Relaxed surfaces of Cr3SiCO6H3 (P-3)

Miller indices refer to the conventional cell with roughly a = 4.9 Å, c = 14.3 Å. A slab's termination, or an adsorbate's site, needn't be the most stable one. Unless it was free, the lattice is the bulk crystal's, which may come from another functional.

A (0001) slab (2 C, 6 Cr, 6 H, 12 O and 2 Si atoms), relaxed in r2SCAN+rVV10+U:
28
Lattice="4.8897 0 0 -2.4449 4.2346 0 0 0 26.603" pbc="T T F"
H 1.925 0.53 7.138
H 3.468 1.402 7.138
H 1.942 2.302 7.138
C 2.445 1.412 7.52
Si 2.445 1.412 9.362
O 3.264 0.094 9.924
O 0.894 1.361 9.924
O 3.177 2.78 9.924
Cr 0 2.823 10.882
Cr 0 0 11.093
O -0.726 1.495 12.163
O 1.513 2.858 12.163
O -0.787 4.116 12.163
Cr 2.445 1.412 13.105
Cr 0 2.823 13.498
O 3.232 0.119 14.44
O 0.932 1.377 14.44
O 3.171 2.739 14.44
Cr 0 0 15.51
Cr 2.445 1.412 15.721
O -0.732 1.455 16.679
O 1.551 2.873 16.679
O -0.819 4.141 16.679
Si 0 2.823 17.24
C 0 2.823 19.082
H 0.503 1.933 19.465
H -1.023 2.833 19.465
H 0.52 3.704 19.465
